Relaxed structures: Pnma MoO3(100) on I-42d CaGeN2(110)

2 cells of MoO3(100) on 1 of CaGeN2(110), with [011] along [1-1-1]; the film is strained by −1.5% and −4.2% in the plane and +4.4% along its normal. The learned potential PET-MAD placed the film on the substrate, for up to three pairs of terminations. DFT then relaxed up to 6 Å on each side of the interface, with the rest of the substrate held and the rest of the film rigid, and the same atoms of each slab alone.

The interface (10 Ca, 10 Ge, 12 Mo, 20 N and 36 O atoms), relaxed in r2SCAN+rVV10:
88
Lattice="5.2207 0 0 -0.4378 5.2024 0 0 0 56" pbc="T T F"
N 4.01 5.138 7.618
Ca 4.879 2.442 7.744
Ge 2.836 0.151 8.254
N 1.862 1.696 8.349
N 1.835 4.334 9.65
Ca 0.129 0.058 9.845
Ge 2.38 2.594 9.907
N 4.177 2.167 10.143
N 1.563 2.141 11.507
Ca 2.664 0.023 11.831
Ge 5.001 2.609 11.778
N 4.42 4.347 12.089
N 4.628 1.745 13.4
Ge 0 0 13.705
Ca 2.391 2.601 13.705
N 1.351 4.758 14.009
N 3.961 4.758 15.322
Ge 2.61 0 15.626
Ca -0.219 2.601 15.626
N 2.018 1.745 15.931
N 1.799 4.346 17.244
Ca 0 0 17.548
Ge 2.391 2.601 17.548
N 4.18 2.157 17.852
N 1.57 2.157 19.165
Ca 2.61 0 19.47
Ge -0.219 2.601 19.47
N 4.409 4.346 19.774
N 4.64 1.747 21.089
Ge 5.212 0.007 21.401
Ca 2.449 2.614 21.353
N 1.338 4.733 21.66
N 3.95 4.756 23.027
Ca -0.069 2.721 23.331
Ge 2.164 5.168 23.274
N 2.029 1.691 23.528
N 1.594 4.228 24.783
Ge 2.596 2.722 24.919
N 4.214 2.334 25.444
Ca 5.181 0.005 25.531
O 1.175 1.35 27.307
O 3.533 4.428 27.387
Mo 1.076 1.619 28.988
O -0.19 2.905 29.066
Mo 3.457 4.271 29.075
O 2.521 0.199 29.361
O 2.443 2.761 29.605
O 5.186 0.286 29.74
O 1.044 1.681 31.54
O 3.694 4.019 31.479
O 3.728 1.338 31.903
O 1.148 4.222 31.883
Mo 0.207 0.07 32.129
Mo 2.572 2.632 32.135
O 0.088 0.151 33.795
O 2.48 2.752 33.795
O 2.715 0.163 34.486
O -0.115 2.764 34.486
Mo 2.806 0.051 36.152
Mo -0.023 2.652 36.152
O 1.224 1.461 36.408
O 3.616 4.062 36.408
O 3.768 1.553 36.767
O 0.939 4.154 36.767
O 2.605 0.221 38.617
O -0.224 2.822 38.617
O 5.152 0.303 38.978
O 2.322 2.904 38.978
Mo 3.576 1.721 39.237
Mo 0.747 4.322 39.237
O 3.679 1.613 40.903
O 0.85 4.214 40.903
O 1.061 1.614 41.588
O 3.452 4.215 41.588
Mo 0.974 1.699 43.254
Mo 3.366 4.3 43.254
O 2.531 0.267 43.521
O 4.923 2.869 43.521
O -0.001 0.196 43.885
O 2.39 2.797 43.885
O 1.144 1.543 45.837
O 3.535 4.144 45.837
O 3.833 1.47 46.209
O 1.004 4.071 46.209
Mo 0.166 0.045 46.465
Mo 2.557 2.647 46.465
O 0.068 0.135 48.125
O 2.46 2.736 48.125

The slab of I-42d CaGeN2(110) alone (10 Ca, 10 Ge and 20 N atoms), relaxed in r2SCAN+rVV10:
40
Lattice="5.2207 0 0 -0.4378 5.2024 0 0 0 32" pbc="T T F"
N 4.01 5.138 7.03
Ca 4.879 2.442 7.156
Ge 2.836 0.151 7.666
N 1.862 1.696 7.761
N 1.835 4.334 9.062
Ca 0.129 0.058 9.257
Ge 2.38 2.594 9.319
N 4.177 2.167 9.555
N 1.563 2.141 10.919
Ca 2.664 0.023 11.242
Ge 5.001 2.609 11.19
N 4.42 4.347 11.501
N 4.628 1.745 12.812
Ge 0 0 13.116
Ca 2.391 2.601 13.116
N 1.351 4.758 13.421
N 3.961 4.758 14.734
Ge 2.61 0 15.038
Ca -0.219 2.601 15.038
N 2.018 1.745 15.342
N 1.799 4.346 16.655
Ca 0 0 16.96
Ge 2.391 2.601 16.96
N 4.18 2.157 17.264
N 1.57 2.157 18.577
Ca 2.61 0 18.881
Ge -0.219 2.601 18.881
N 4.409 4.346 19.186
N 4.638 1.746 20.499
Ge 5.218 0.005 20.811
Ca 2.446 2.625 20.751
N 1.344 4.742 21.079
N 3.961 4.776 22.451
Ca -0.096 2.654 22.741
Ge 2.158 5.197 22.683
N 2.064 1.743 22.93
N 1.637 4.303 24.244
Ge 2.614 2.754 24.335
Ca 4.649 5.033 24.83
N 4.233 2.536 24.962

The strained slab of Pnma MoO3(100) alone (12 Mo and 36 O atoms), relaxed in r2SCAN+rVV10:
48
Lattice="5.2207 0 0 -0.4378 5.2024 0 0 0 34.56" pbc="T T F"
O 1.155 1.649 6.94
O 3.46 4.353 6.95
Mo 1.028 1.803 8.594
Mo 3.391 4.394 8.614
O -0.172 3.068 8.784
O 2.483 0.277 8.913
O 5.17 0.383 9.237
O 2.524 2.807 9.209
O 1.086 1.716 11.108
O 3.644 4.156 11.088
O 3.781 1.47 11.485
O 1.107 4.25 11.456
Mo 0.203 0.143 11.716
Mo 2.581 2.72 11.718
O 0.099 0.224 13.382
O 2.491 2.825 13.382
O 2.725 0.236 14.073
O -0.104 2.837 14.073
Mo 2.817 0.125 15.739
Mo -0.012 2.726 15.739
O 1.235 1.535 15.995
O 3.626 4.136 15.995
O 3.779 1.626 16.354
O 0.95 4.228 16.354
O 2.616 0.294 18.204
O -0.213 2.896 18.204
O 5.163 0.377 18.566
O 2.333 2.978 18.566
Mo 3.587 1.794 18.824
Mo 0.758 4.395 18.824
O 3.69 1.686 20.49
O 0.86 4.287 20.49
O 1.071 1.688 21.176
O 3.463 4.289 21.176
Mo 0.985 1.772 22.842
Mo 3.377 4.373 22.842
O 2.542 0.341 23.108
O 4.934 2.942 23.108
O 0.009 0.269 23.473
O 2.401 2.87 23.473
O 1.155 1.617 25.424
O 3.546 4.218 25.424
O 3.844 1.544 25.796
O 1.015 4.145 25.796
Mo 0.177 0.119 26.052
Mo 2.568 2.72 26.052
O 0.079 0.208 27.712
O 2.471 2.809 27.712
